Relaxed structures from a DFT study of Zr on Al's site in ScAl7N8 (Cm)

They can include metastable forms and reference structures, such as a clean host or a free molecule. Learned potentials proposed many of the starting structures, and made any amorphous part.

A periodic cell (Al27N32Sc4Zr, charge +1), relaxed in r2SCAN:
64
Lattice="-5.0116 6.3218 5.4805 5.0116 6.3218 -5.4805 -5.0257 6.3218 -5.484" pbc="T T T"
Al 0.025 10.986 -8.216
N -0.646 9.455 -7.425
Al -2.522 9.471 -7.339
Al -2.502 12.591 -7.275
Al -2.583 15.847 -7.292
N -0.585 12.499 -7.219
N -2.946 6.333 -5.487
Al 0.024 6.326 -5.466
Al -4.979 9.516 -5.522
N -3.034 9.481 -5.474
Sc -0.016 9.497 -5.498
N 2.051 9.498 -5.497
Sc -5.041 12.647 -5.463
N -2.977 12.641 -5.46
Al -4.993 15.805 -5.436
N -3.052 15.813 -5.444
Al -2.419 7.892 -4.571
Al 2.486 7.914 -4.59
N -5.659 8.002 -4.645
N -0.544 7.819 -4.494
N -5.6 10.952 -4.488
Al -2.477 11.074 -4.53
N -0.601 11.136 -4.472
Al -2.474 14.212 -4.536
N -5.613 14.321 -4.491
N -5.604 17.31 -4.492
N -3.083 4.738 -2.722
N 1.927 4.74 -2.734
Al 0.029 4.769 -2.74
Zr -5.063 7.91 -2.729
N -2.99 7.92 -2.728
Al 0.054 7.888 -2.728
N 2.009 7.885 -2.719
N -3.084 11.042 -2.719
Al -4.983 11.107 -2.735
Al 0.028 11.083 -2.737
Al -4.985 14.242 -2.74
N -3.08 14.242 -2.729
N -0.641 12.644 -1.965
N -0.528 3.176 -1.857
N -0.592 6.327 -1.925
N -5.704 9.613 -1.869
Al -2.518 12.648 -1.852
Al -2.44 3.163 -1.837
Al -2.466 6.296 -1.823
Al -2.393 9.51 -1.808
N -0.485 9.488 -1.81
Al -7.457 12.657 -1.839
N -5.545 12.669 -1.828
Sc 0.009 12.62 -0.06
N -3.023 6.318 0.018
Sc -5.014 9.521 0.048
N -2.942 9.486 -0.005
N -3.044 12.631 0.001
Al -4.977 6.291 0.083
Al -2.46 4.719 0.949
Al -2.466 7.919 0.946
Al -7.486 11.089 0.948
Al -2.46 11.056 0.943
N -5.6 7.815 0.968
N -5.611 11.185 0.997
Al -4.993 7.887 2.736
N -3.09 7.887 2.748
N -3.084 4.772 2.753

A periodic cell (Al27N32Sc4Zr, charge -1), relaxed in r2SCAN:
64
Lattice="-5.0116 6.3218 5.4805 5.0116 6.3218 -5.4805 -5.0257 6.3218 -5.484" pbc="T T T"
Al 0.019 10.993 -8.254
N -0.65 9.456 -7.438
Al -2.524 9.482 -7.336
Al -2.514 12.599 -7.275
Al -2.575 15.855 -7.337
N -0.629 12.392 -7.155
N 1.96 6.337 -5.456
N -3.032 9.497 -5.463
Sc -0.06 9.543 -5.495
N 1.991 9.546 -5.499
Al -5.008 9.554 -5.489
Al -4.995 15.819 -5.454
N -3.056 15.809 -5.46
N -2.981 12.656 -5.447
Sc -5.018 6.401 -5.348
Al -2.412 7.881 -4.574
Al 2.486 7.968 -4.562
N -5.734 8.148 -4.617
N -0.537 7.825 -4.525
N -5.614 11.036 -4.522
Al -2.483 11.094 -4.509
Al -2.484 14.227 -4.514
N -5.615 14.336 -4.492
N -5.634 17.272 -4.512
N -0.617 11.176 -4.428
Al 0.034 4.74 -2.786
Al -5.012 11.109 -2.755
N -3.067 4.735 -2.738
N 1.923 4.741 -2.732
N -2.831 7.904 -2.715
Al 0.024 7.893 -2.747
N 1.947 7.883 -2.71
N -3.09 11.058 -2.701
Al 0.009 11.124 -2.688
Al -4.992 14.245 -2.737
N -3.09 14.247 -2.705
Zr -4.887 7.731 -2.602
N -0.562 6.301 -1.955
N -5.777 9.668 -1.991
N -0.627 12.663 -1.867
Al -2.449 3.171 -1.818
N -0.536 3.198 -1.838
Al -2.412 6.271 -1.821
Al -2.395 9.513 -1.787
N -0.489 9.495 -1.813
Al -7.466 12.655 -1.841
N -5.551 12.685 -1.842
Al -2.5 12.659 -1.811
Sc -5.034 9.4 -0.113
N -3.022 6.341 0.01
Sc -0.006 6.363 -0.005
N -2.935 9.506 0.01
Al -4.989 12.633 0.002
N -7.926 12.652 -0.025
Al -5.002 6.347 0.108
Al -2.477 4.748 0.948
Al -2.472 7.944 0.946
Al -7.456 11.082 0.916
N -5.583 11.14 0.948
Al -2.478 11.062 0.939
N -5.639 7.825 1.064
N -3.121 4.8 2.736
Al -5.005 7.896 2.79
N -3.093 7.898 2.756

A periodic cell (Al27N32Sc4Zr, charge -1, atomic moments summing to 1.2 μB), relaxed in r2SCAN:
64
Lattice="-5.0116 6.3218 5.4805 5.0116 6.3218 -5.4805 -5.0257 6.3218 -5.484" pbc="T T T"
Al 0.035 10.954 -8.234
N -0.642 9.43 -7.44
Al -2.514 9.475 -7.34
Al -2.48 12.584 -7.26
Al -2.568 15.861 -7.29
N -0.607 12.343 -7.206
Sc -4.998 6.324 -5.483
N 1.963 6.314 -5.473
Al -4.972 9.512 -5.495
N -3.015 9.489 -5.474
Sc -0.031 9.524 -5.506
N 2.037 9.509 -5.496
N -2.998 12.64 -5.453
Al -5.006 15.81 -5.452
N -3.069 15.81 -5.442
N -5.661 8.021 -4.665
Al -2.425 7.889 -4.55
Al 2.518 7.923 -4.594
N -0.537 7.824 -4.52
N -5.595 10.988 -4.522
Al -2.464 11.086 -4.528
N -0.596 11.165 -4.465
Al -2.466 14.207 -4.538
N -5.609 14.325 -4.495
N -5.611 17.298 -4.496
Al 0.029 4.749 -2.774
Al 0.054 7.887 -2.751
Al -4.968 11.154 -2.768
N -3.067 4.722 -2.737
N 1.921 4.736 -2.732
N -2.953 7.905 -2.744
N 2.01 7.884 -2.727
N -3.068 11.054 -2.72
Al 0.013 11.096 -2.727
Al -4.976 14.242 -2.747
N -3.078 14.241 -2.716
Zr -5.163 7.909 -2.557
N -0.589 6.316 -1.967
N -5.765 9.793 -1.923
N -0.631 12.636 -1.905
Al -2.43 3.164 -1.83
N -0.522 3.185 -1.835
Al -2.472 6.315 -1.845
Al -2.427 9.468 -1.807
N -0.493 9.482 -1.823
Al -7.446 12.649 -1.841
Al -2.503 12.647 -1.834
N -5.537 12.7 -1.844
N -2.996 6.316 0.017
Sc -0.031 6.34 -0.019
Al -4.985 6.358 0.05
Sc -5.038 9.386 -0.042
N -2.92 9.491 0.01
N -7.931 12.649 -0.012
Al -4.99 12.627 0.005
Al -2.467 7.924 0.943
Al -7.452 11.075 0.932
Al -2.473 11.051 0.942
Al -2.46 4.728 0.95
N -5.591 11.15 0.966
N -5.627 7.778 1.093
N -3.114 4.787 2.744
Al -4.986 7.885 2.791
N -3.082 7.887 2.76

A periodic cell (Al27N32Sc4Zr, charge -3, atomic moments summing to 2.1 μB), relaxed in r2SCAN:
64
Lattice="-5.0116 6.3218 5.4805 5.0116 6.3218 -5.4805 -5.0257 6.3218 -5.484" pbc="T T T"
Al 0.042 11.004 -8.266
N -0.631 9.4 -7.492
Al -2.487 9.493 -7.363
Al -2.416 12.588 -7.279
N -0.621 12.119 -6.991
Sc -0.068 9.613 -5.55
N -2.913 6.336 -5.492
N -2.99 9.524 -5.491
N 2.002 9.532 -5.506
Al -4.948 9.563 -5.516
N -3.013 12.65 -5.455
Al -4.988 15.774 -5.466
N -3.054 15.806 -5.446
Sc -5.027 6.334 -5.296
N -5.693 8.148 -4.729
N -0.54 7.861 -4.567
Al 2.518 7.933 -4.588
Al -2.434 7.903 -4.549
N -5.589 11.019 -4.526
Al -2.447 11.116 -4.519
Al -2.453 14.199 -4.546
N -5.604 14.293 -4.512
N -5.641 17.184 -4.521
N -0.593 11.176 -4.362
Al 0.021 4.761 -2.8
Al 0.023 7.907 -2.785
Al -4.968 11.127 -2.766
Al -4.967 14.219 -2.764
N -3.036 4.7 -2.748
N 1.903 4.738 -2.742
N -2.921 7.94 -2.749
N 1.948 7.92 -2.743
N -3.066 11.073 -2.715
Al 0.028 11.105 -2.652
N -3.066 14.233 -2.718
Zr -5.242 7.749 -2.63
N -0.617 6.325 -2.007
Al -2.519 6.332 -1.872
N -5.738 9.755 -1.935
N -5.542 12.686 -1.857
Al -2.428 3.166 -1.825
N -0.517 3.21 -1.849
Al -7.546 9.516 -1.82
Al -2.436 9.479 -1.817
N -0.503 9.476 -1.808
N -0.605 12.647 -1.83
Al -7.453 12.654 -1.829
Al -2.472 12.652 -1.821
Sc -0.034 6.339 -0.065
Sc -5.055 9.357 -0.073
N -2.972 6.316 0.031
N -2.95 9.485 -0.002
Al -4.994 12.646 -0.013
N -3.059 12.641 -0.003
Al -4.96 6.348 0.098
Al -2.463 7.927 0.937
Al -7.448 11.084 0.925
N -5.582 11.15 0.933
Al -2.471 11.056 0.943
Al -2.453 4.724 0.955
N -5.623 7.777 1.13
N -3.096 4.787 2.759
Al -4.984 7.879 2.834
N -3.078 7.893 2.759

A periodic cell (Al27N32Sc4Zr, charge -2, atomic moments summing to 1.7 μB), relaxed in r2SCAN:
64
Lattice="-5.0116 6.3218 5.4805 5.0116 6.3218 -5.4805 -5.0257 6.3218 -5.484" pbc="T T T"
Al 0.025 11.023 -8.271
N -0.631 9.441 -7.467
Al -2.497 9.479 -7.353
Al -2.489 12.568 -7.259
N -0.646 12.281 -7.097
N 1.959 6.316 -5.467
N -3 9.504 -5.479
N 1.999 9.532 -5.502
Al -4.966 9.551 -5.513
Sc -0.061 9.563 -5.523
Al -4.994 15.788 -5.465
N -3.054 15.797 -5.451
N -3.004 12.646 -5.441
Sc -5 6.344 -5.335
N -5.709 8.132 -4.706
Al 2.509 7.942 -4.595
N -0.528 7.838 -4.541
Al -2.424 7.881 -4.547
N -5.596 11.017 -4.525
Al -2.459 11.098 -4.512
Al -2.466 14.206 -4.522
N -5.611 14.31 -4.499
N -5.642 17.219 -4.525
N -0.597 11.174 -4.412
Al 0.025 4.744 -2.796
Al 0.044 7.889 -2.766
Al -4.977 11.134 -2.762
N -3.053 4.715 -2.742
N 1.912 4.729 -2.742
N -2.902 7.911 -2.734
N 1.994 7.875 -2.723
N -3.069 11.059 -2.708
Al 0.018 11.111 -2.682
Al -4.976 14.241 -2.75
N -3.076 14.238 -2.707
Zr -5.121 7.787 -2.631
N -0.582 6.31 -1.982
N -5.76 9.75 -1.951
Al -2.461 6.306 -1.855
N -0.615 12.648 -1.854
N -5.54 12.695 -1.851
Al -2.437 3.168 -1.824
N -0.525 3.202 -1.847
Al -7.561 9.527 -1.831
Al -2.42 9.471 -1.809
N -0.486 9.476 -1.821
Al -7.453 12.648 -1.837
Al -2.479 12.651 -1.816
Sc -5.041 9.371 -0.084
N -2.997 6.317 0.016
Sc -0.028 6.346 -0.031
N -2.939 9.479 -0.003
N -7.913 12.647 -0.018
Al -4.991 12.633 -0.005
Al -4.99 6.359 0.079
Al -2.468 7.923 0.938
Al -2.478 11.039 0.932
Al -7.447 11.075 0.925
N -5.582 11.142 0.941
Al -2.463 4.731 0.95
N -5.629 7.79 1.105
N -3.108 4.787 2.745
Al -4.991 7.88 2.816
N -3.081 7.889 2.757

A periodic cell (Al27N32Sc4Zr, atomic moments summing to 0.6 μB), relaxed in r2SCAN:
64
Lattice="-5.0116 6.3218 5.4805 5.0116 6.3218 -5.4805 -5.0257 6.3218 -5.484" pbc="T T T"
Al 0.03 10.981 -8.222
N -0.641 9.449 -7.432
Al -2.516 9.474 -7.343
Al -2.511 12.579 -7.273
Al -2.602 15.866 -7.295
N -0.618 12.441 -7.216
Al 0.03 6.313 -5.47
N 1.976 6.318 -5.474
Al -4.97 9.513 -5.509
N -3.017 9.487 -5.479
Sc -0.016 9.518 -5.5
N 2.053 9.501 -5.492
N -2.996 12.645 -5.459
Al -5.006 15.813 -5.443
N -3.074 15.812 -5.447
Al -2.409 7.889 -4.575
Al 2.521 7.92 -4.587
N -5.632 8.013 -4.644
N -0.529 7.824 -4.514
N -5.595 10.962 -4.496
Al -2.469 11.085 -4.533
N -0.594 11.171 -4.483
Al -2.488 14.217 -4.531
N -5.599 14.324 -4.488
N -5.594 17.319 -4.491
Al 0.032 4.754 -2.768
N -2.936 7.908 -2.755
N -3.072 4.735 -2.73
N 1.926 4.735 -2.738
Al 0.061 7.887 -2.746
N 2.014 7.884 -2.718
N -3.081 11.039 -2.717
Al -4.989 11.111 -2.738
Al 0.019 11.1 -2.745
Al -4.977 14.243 -2.738
N -3.08 14.243 -2.716
Zr -5.056 7.901 -2.624
N -0.573 6.32 -1.949
N -5.768 9.677 -1.887
N -0.64 12.646 -1.944
Al -2.433 3.166 -1.83
N -0.524 3.184 -1.846
Al -2.447 6.304 -1.84
Al -2.392 9.486 -1.81
N -0.473 9.49 -1.826
Al -2.512 12.646 -1.842
Al -7.45 12.656 -1.845
N -5.539 12.679 -1.838
N -2.987 6.316 0.014
Sc -0.029 6.327 0.007
Sc -4.966 9.439 -0.006
N -2.876 9.5 0.009
N -7.936 12.651 -0.017
Al -4.961 6.354 0.053
Al -2.455 4.722 0.949
Al -2.449 7.923 0.944
Al -7.461 11.076 0.931
Al -2.449 11.066 0.945
N -5.634 7.808 1.021
N -5.593 11.161 0.971
N -3.103 4.789 2.742
N -3.087 7.89 2.747
Al -4.997 7.891 2.753
Sc -4.984 6.317 5.44

A periodic cell (Al27N32Sc4Zr, atomic moments summing to 0.6 μB), relaxed in r2SCAN:
64
Lattice="-5.0116 6.3218 5.4805 5.0116 6.3218 -5.4805 -5.0257 6.3218 -5.484" pbc="T T T"
Al 0.012 11.055 -8.193
N -0.661 9.493 -7.436
Al -2.533 9.48 -7.334
Al -2.458 12.642 -7.312
N -0.551 12.642 -7.304
Al -2.532 15.804 -7.334
Sc -0.026 9.428 -5.488
Al -4.987 9.465 -5.472
N -3.05 9.479 -5.48
N 2.063 9.468 -5.483
N -2.961 12.642 -5.49
Al -4.987 15.819 -5.471
N -3.049 15.805 -5.48
Sc -5.032 12.642 -5.45
Al -2.467 11.068 -4.566
Al -2.466 14.216 -4.566
Al -2.531 7.895 -4.511
Al 2.605 7.946 -4.525
N -5.563 7.99 -4.483
N -5.622 10.934 -4.539
N -0.592 11.144 -4.523
N -5.622 14.35 -4.538
N -5.563 17.294 -4.483
N -0.689 7.869 -4.36
Al -5.001 10.991 -2.8
Al 0.028 11.062 -2.772
Al -5.001 14.294 -2.798
N -3.107 4.728 -2.694
Al 0.012 4.746 -2.675
N 1.927 4.758 -2.735
Al -4.999 7.907 -2.713
N -3.107 7.913 -2.693
Al 0.012 7.894 -2.674
N 1.927 7.882 -2.735
N -3.082 11.049 -2.746
N -3.082 14.236 -2.747
N -5.632 12.642 -2.084
N -5.672 9.47 -1.955
N -0.577 12.642 -1.991
N -0.627 6.32 -1.891
Al -7.531 12.642 -1.899
Al -2.431 12.642 -1.925
N -0.532 3.132 -1.811
Al -2.446 3.155 -1.823
Al -2.515 6.32 -1.827
Al -2.445 9.486 -1.823
N -0.531 9.508 -1.81
Zr -4.921 12.644 -0.146
Al -4.993 6.32 0.019
N -3.04 6.32 0.02
Sc -5.038 9.532 -0.006
N -2.949 9.495 -0.002
N -7.947 12.642 -0.034
N -2.812 12.642 -0.018
Sc -0.02 12.642 -0.026
Al -2.475 4.717 0.922
Al -2.475 7.923 0.922
N -5.603 7.817 0.958
Al -2.407 11.017 0.956
Al -7.542 11.068 0.969
N -5.7 11.093 1.119
N -3.092 4.732 2.726
Al -4.984 7.9 2.709
N -3.092 7.908 2.726

A periodic cell (Al27N32Sc4Zr, charge -1, atomic moments summing to 1.2 μB), relaxed in r2SCAN:
64
Lattice="-5.0116 6.3218 5.4805 5.0116 6.3218 -5.4805 -5.0257 6.3218 -5.484" pbc="T T T"
Al 0.024 11.02 -8.221
Al -2.499 9.444 -7.358
N -0.622 9.448 -7.444
Al -2.498 15.773 -7.37
Al -2.435 12.615 -7.335
N -0.525 12.6 -7.324
Al -4.967 9.422 -5.467
N 2.095 9.433 -5.505
N -3.028 9.456 -5.505
Sc 0.022 9.456 -5.498
N -2.942 12.619 -5.513
Al -4.976 15.804 -5.51
N -3.039 15.769 -5.515
Sc -5.015 12.617 -5.442
Al 2.602 7.869 -4.571
Al -2.447 11.048 -4.587
Al -2.425 14.192 -4.59
N -5.601 14.346 -4.578
N -5.544 7.922 -4.527
Al -2.475 7.894 -4.536
N -5.584 10.896 -4.538
N -0.57 11.142 -4.549
N -5.552 17.278 -4.511
N -0.641 7.921 -4.4
Al -4.96 14.28 -2.851
Al -4.971 7.846 -2.763
N 1.952 7.847 -2.761
Al -4.974 10.971 -2.755
N -3.042 11.016 -2.784
Al 0.036 11.046 -2.794
N -3.048 14.219 -2.777
N -3.097 4.696 -2.711
N 1.971 4.723 -2.749
N -3.073 7.872 -2.729
Al 0.05 7.874 -2.711
Al 0.067 4.703 -2.64
N -5.609 12.677 -2.184
N -5.659 9.38 -2.045
Al -7.478 12.608 -1.957
N -0.568 12.623 -2.005
Al -2.478 6.286 -1.854
N -0.589 6.304 -1.896
Al -2.421 9.461 -1.853
Al -2.446 12.609 -1.898
Al -2.411 3.126 -1.846
N -0.503 3.096 -1.793
N -0.507 9.487 -1.843
Sc -5.02 9.553 -0.097
Zr -5.145 12.491 -0.132
N -7.838 12.611 -0.059
Al -4.961 6.314 -0.005
N -3.004 6.286 -0.003
N -2.913 9.457 -0.04
N -2.857 12.622 -0.043
Al -2.431 4.679 0.906
N -5.573 7.798 0.927
Al -2.456 7.907 0.896
Al -2.425 11.021 0.889
Al -7.501 10.996 0.952
N -5.69 10.974 1.219
N -3.081 4.703 2.696
Al -4.975 7.883 2.679
N -3.081 7.882 2.701
Sc -4.955 6.281 5.416

A periodic cell (Al27N32Sc4Zr, charge -2, atomic moments summing to 1.7 μB), relaxed in r2SCAN:
64
Lattice="-5.0116 6.3218 5.4805 5.0116 6.3218 -5.4805 -5.0257 6.3218 -5.484" pbc="T T T"
Al 0.01 11.06 -8.177
N -0.677 9.528 -7.45
Al -2.525 9.466 -7.317
Al -2.456 12.625 -7.279
N -0.55 12.625 -7.27
Al -2.524 15.784 -7.317
Sc -0.008 9.335 -5.508
N -3.049 9.457 -5.461
N 2.09 9.45 -5.46
N -2.954 12.625 -5.457
N -3.049 15.793 -5.462
Al -4.985 9.423 -5.431
Al -4.985 15.827 -5.432
Sc -5.029 12.625 -5.331
N -5.56 7.938 -4.464
Al -2.499 7.894 -4.476
Al 2.581 7.886 -4.534
N -5.604 10.876 -4.498
Al -2.44 11.041 -4.545
N -0.575 11.116 -4.521
Al -2.44 14.209 -4.545
N -5.603 14.374 -4.498
N -5.56 17.312 -4.465
N -0.699 7.913 -4.232
Al 0.016 11.035 -2.768
N -3.111 4.72 -2.656
N 1.935 4.749 -2.703
Al -5.001 7.868 -2.697
N -3.111 7.885 -2.656
N 1.935 7.857 -2.704
Al -4.995 10.965 -2.712
N -3.054 11.018 -2.741
N -3.055 14.232 -2.741
Al -4.995 14.285 -2.712
Al 0.031 4.727 -2.603
Al 0.031 7.878 -2.604
N -5.664 12.625 -2.227
N -5.688 9.399 -1.97
N -0.581 12.625 -1.988
Al -7.502 12.624 -1.918
Al -2.453 12.625 -1.867
Al -2.432 3.134 -1.797
N -0.52 3.102 -1.758
Al -2.492 6.302 -1.787
N -0.603 6.303 -1.79
Al -2.432 9.471 -1.797
N -0.52 9.504 -1.76
Zr -5.113 12.624 -0.12
Al -4.979 6.303 0.049
N -2.922 9.478 0.02
Sc -5.02 9.594 -0.027
N -7.879 12.625 -0.021
N -2.813 12.625 -0.004
N -3.018 6.303 0.061
Al -2.431 11.041 0.947
Al -2.455 4.68 0.955
N -5.587 7.812 0.959
Al -2.455 7.926 0.955
Al -7.51 11.033 1.004
N -5.711 11.014 1.249
N -3.107 4.705 2.745
Al -4.996 7.893 2.712
N -3.108 7.901 2.746
Sc -4.997 6.303 5.445

A periodic cell (Al55N64Sc8Zr, charge +1), relaxed in r2SCAN:
128
Lattice="-10.0372 -6.3218 -0.0035 10.0372 -6.3218 0.0035 0.0141 -6.3218 10.9645" pbc="T T T"
N -2.939 -9.486 0.001
Al 0.033 -9.483 0.018
N 1.978 -9.471 0.01
Zr -5.076 -6.32 0.008
N -2.943 -6.322 0.013
Al 5.056 -6.322 0.034
N 7.008 -6.322 0.021
N -2.939 -3.157 0.001
Al 0.033 -3.161 0.018
N 1.978 -3.173 0.01
Al -2.445 -11.061 0.946
Al 2.543 -7.877 0.95
Al 7.592 -7.904 0.949
N -0.554 -10.99 0.977
Al 2.51 -11.021 0.973
N -0.561 -8.008 0.996
Al -7.528 -7.946 0.97
Al -2.423 -7.946 0.965
N 4.428 -7.789 1.001
N 4.427 -4.855 1.001
Al 2.543 -4.768 0.95
Al -2.424 -4.697 0.964
N -0.561 -4.635 0.996
N -0.554 -1.653 0.976
N -5.644 -7.946 1.07
N -5.644 -4.698 1.071
Al -4.981 -11.087 2.754
N -3.069 -11.079 2.752
Al 0.028 -11.048 2.756
N 1.934 -11.047 2.768
Al 5.064 -11.046 2.815
Al -10.009 -7.917 2.752
N -8.103 -7.919 2.765
Al -4.973 -7.919 2.811
N -3.076 -7.89 2.757
Al 0.044 -7.922 2.757
N 1.948 -7.917 2.762
Al 5.056 -7.879 2.757
N 6.968 -7.887 2.755
N -3.075 -4.754 2.756
Al 0.044 -4.721 2.757
N 1.948 -4.727 2.762
N -0.623 -9.485 3.542
N -5.636 -6.322 3.53
N -0.623 -3.158 3.542
Al 2.509 -12.644 3.644
Al -2.5 -9.489 3.644
Al 7.538 -9.477 3.647
Al 2.518 -6.322 3.646
N 4.402 -6.322 3.552
Al -2.433 -12.644 3.662
N -0.519 -12.643 3.665
Al -7.452 -9.489 3.665
N -5.533 -9.498 3.683
Al 2.585 -9.477 3.668
N 4.505 -9.468 3.686
Al -2.427 -6.322 3.661
N -0.514 -6.322 3.664
N -2.946 -12.644 5.483
Al 0.049 -12.644 5.511
N 2.004 -12.644 5.497
Sc 5.015 -12.643 5.486
N -7.971 -9.475 5.478
Al -4.968 -9.476 5.509
N -3.019 -9.482 5.497
Sc -0.002 -9.479 5.479
N 2.067 -9.49 5.481
Al 5.069 -9.489 5.512
N 7.019 -9.483 5.5
N -2.953 -6.322 5.478
Al 0.041 -6.322 5.513
N 1.994 -6.322 5.499
Sc 5.019 -6.322 5.484
Sc -0.002 -3.164 5.479
Al -2.448 -14.209 6.418
Al 2.563 -14.238 6.428
Al -2.448 -11.078 6.418
Al 7.577 -11.08 6.429
Al -7.483 -11.041 6.41
N -5.602 -10.952 6.438
Al 2.562 -11.049 6.428
N 4.436 -8.013 6.441
Al -2.46 -7.885 6.425
Al 2.554 -7.924 6.413
N -0.569 -14.13 6.469
N -0.569 -11.157 6.468
N 4.449 -10.971 6.477
N -5.588 -7.994 6.473
N -0.581 -7.805 6.471
N -0.581 -4.838 6.471
N -3.071 -14.237 8.233
Al 0.055 -14.209 8.223
N 1.959 -14.21 8.239
Al -10.007 -11.074 8.221
N -8.102 -11.065 8.223
N -3.071 -11.051 8.233
Al 0.055 -11.079 8.222
N 1.959 -11.078 8.238
Al 5.063 -11.051 8.233
N 6.972 -11.051 8.245
Al -4.973 -11.008 8.164
Al 5.064 -7.957 8.167
Al -4.974 -7.914 8.229
N -3.065 -7.915 8.241
Al 0.03 -7.891 8.225
N 1.935 -7.901 8.226
N -5.582 -12.644 8.956
N -0.594 -12.644 9.014
N -5.632 -9.489 9.029
N 4.405 -9.476 9.033
N -0.599 -6.322 9.044
Al -2.423 -15.805 9.134
N -0.512 -15.8 9.141
Al 2.515 -15.802 9.119
Al -7.487 -12.644 9.058
Al -2.456 -12.644 9.081
Al 2.589 -12.644 9.143
Al 7.546 -12.644 9.134
Al -2.422 -9.483 9.134
N -0.512 -9.488 9.141
Al 2.515 -9.487 9.119
N 4.509 -12.644 9.154
Sc -9.955 -12.643 10.949
Sc 5.045 -15.733 10.962
N -7.818 -12.645 10.953
Sc -0.009 -12.644 10.963
N 2.066 -12.644 10.963
Sc 5.045 -9.557 10.962

A periodic cell (Al55N64Sc8Zr, charge -2, atomic moments summing to 1.7 μB), relaxed in r2SCAN:
128
Lattice="-10.0372 -6.3218 -0.0035 10.0372 -6.3218 0.0035 0.0141 -6.3218 10.9645" pbc="T T T"
Al 0.024 -9.493 0.031
N 1.953 -9.485 0.011
Sc -0.13 -6.322 0.001
N 2.01 -6.322 0.007
Al 5.033 -6.322 0.046
N 6.998 -6.322 0.018
Al 0.023 -3.15 0.031
N 1.952 -3.159 0.011
Al -2.462 -11.067 0.94
Al -2.438 -7.948 0.919
Al 2.555 -7.891 0.934
Al 7.575 -7.899 0.944
Al 2.555 -4.753 0.934
Al -2.438 -4.696 0.919
N -0.568 -10.998 0.997
Al 2.509 -11.05 0.991
N -0.549 -8.034 1.021
Al -7.529 -7.915 0.987
N 4.435 -7.823 0.983
N 4.435 -4.821 0.983
N -0.549 -4.609 1.022
N -0.569 -1.645 0.997
N -5.737 -7.925 1.206
N -5.736 -4.719 1.206
Al 5.039 -7.892 2.739
Al 5.039 -4.752 2.739
Al 0.006 -14.235 2.769
N -3.079 -11.075 2.754
Al 0.006 -11.052 2.769
N 1.891 -11.054 2.81
Al 5.044 -11.064 2.835
N -8.147 -7.911 2.806
Al -4.993 -7.902 2.832
N -3.076 -7.883 2.751
Al 0.058 -7.929 2.756
N 1.962 -7.922 2.772
N 6.959 -7.891 2.758
N -3.076 -4.761 2.751
Al 0.058 -4.715 2.757
N 1.961 -4.721 2.772
Al -2.513 -9.477 3.636
N -0.635 -9.479 3.555
Al 7.524 -9.489 3.639
N -5.641 -6.322 3.622
Al -2.423 -6.322 3.646
Al 2.536 -6.322 3.646
N 4.415 -6.322 3.564
N -0.635 -3.164 3.554
Al -2.463 -12.644 3.661
N -0.553 -12.644 3.678
Al 2.508 -12.644 3.665
Al -7.443 -9.475 3.667
N -5.53 -9.503 3.716
Al 2.594 -9.49 3.671
N 4.507 -9.463 3.719
N -0.5 -6.322 3.666
Sc -5.033 -12.644 5.517
N -2.955 -12.644 5.484
Al 0.038 -12.644 5.51
N 1.983 -12.644 5.518
Sc 5.047 -12.644 5.522
N -7.965 -9.479 5.489
Al -4.968 -9.477 5.526
N -3.015 -9.471 5.496
Sc 0.007 -9.477 5.479
N 2.073 -9.486 5.493
Al 5.068 -9.489 5.53
N 7.022 -9.494 5.499
N -2.922 -6.322 5.475
Al 0.056 -6.322 5.515
N 2.014 -6.322 5.511
Sc 0.007 -3.167 5.478
Al -2.458 -14.216 6.413
Al 2.567 -14.238 6.436
Al -2.458 -11.072 6.413
Al 7.585 -11.081 6.432
Al -7.455 -11.036 6.438
Al 2.567 -11.05 6.436
Al -2.453 -7.884 6.429
Al 2.582 -7.929 6.442
N -0.574 -14.138 6.454
N -0.574 -11.149 6.454
N 4.446 -10.977 6.481
N -5.58 -10.936 6.464
N -5.59 -7.989 6.478
N 4.457 -8.029 6.467
N -0.574 -7.804 6.47
N -0.574 -4.839 6.47
N -3.042 -14.244 8.215
Al 0.06 -14.217 8.211
N 1.951 -14.213 8.236
Al -10.006 -11.077 8.226
N -8.119 -11.062 8.227
Al 0.06 -11.071 8.211
N 1.951 -11.075 8.236
Al 5.046 -11.058 8.249
N 6.965 -11.055 8.238
N -3.042 -11.043 8.215
Al -4.991 -7.907 8.245
N -3.072 -7.91 8.234
Al 0.031 -7.888 8.23
N 1.918 -7.904 8.23
Al -4.976 -11.009 8.252
Al 5.061 -7.957 8.256
N -5.63 -12.644 8.827
N -0.551 -12.644 8.965
N 4.372 -9.525 9.008
N -5.665 -9.441 9.004
N -0.62 -6.322 9.031
Al -2.424 -15.803 9.14
N -0.511 -15.803 9.135
Al 2.514 -15.804 9.131
Al -7.465 -12.644 9.077
Al -2.413 -12.644 9.059
Al 7.531 -12.644 9.137
Al -2.424 -9.484 9.14
N -0.511 -9.485 9.135
Al 2.513 -9.483 9.131
Al 2.563 -12.644 9.16
N 4.491 -12.644 9.155
Sc -4.983 -15.689 10.945
N -7.897 -12.644 10.946
Zr -4.929 -12.644 10.892
N -2.661 -12.643 10.937
Sc -4.983 -9.598 10.945
N -2.877 -15.846 10.959
Sc -9.983 -12.643 10.952
N -2.877 -9.442 10.959
